Relaxed structures from a DFT study of the gas-phase reaction Al(CH3)3 + Si(OH)(NH2)3 → Al(OSi(NH2)3)(CH3)2 + CH4; second reactant: a molecular model of a silanol on nitride, surface modeled: silicon nitride

They can include metastable forms and fragments. Learned potentials proposed many of the starting structures.

The reactants' complex (1 Al, 3 C, 16 H, 3 N, 1 O and 1 Si atoms, singlet), relaxed in ωB97X-D3(BJ):
25
pbc="F F F"
Al 1.187 -0.224 0.553
C 2.624 1.047 1.031
H 3.112 1.493 0.145
H 2.267 1.883 1.66
H 3.424 0.548 1.607
C 1.665 -1.603 -0.795
H 2.675 -1.99 -0.568
H 1.715 -1.224 -1.833
H 1.005 -2.491 -0.802
C 0.091 -0.887 2.073
H 0.739 -1.5 2.724
H -0.305 -0.089 2.73
H -0.744 -1.553 1.785
N -1.571 -0.96 -1.519
H -0.755 -1.536 -1.379
H -2.362 -1.48 -1.865
Si -1.771 0.501 -0.687
N -2.764 1.536 -1.588
H -2.811 1.523 -2.592
H -3.4 2.185 -1.157
N -0.073 1.034 -0.484
H 0.383 1.184 -1.381
H -0.031 1.921 0.014
O -2.4 0.571 0.821
H -1.899 0.111 1.507
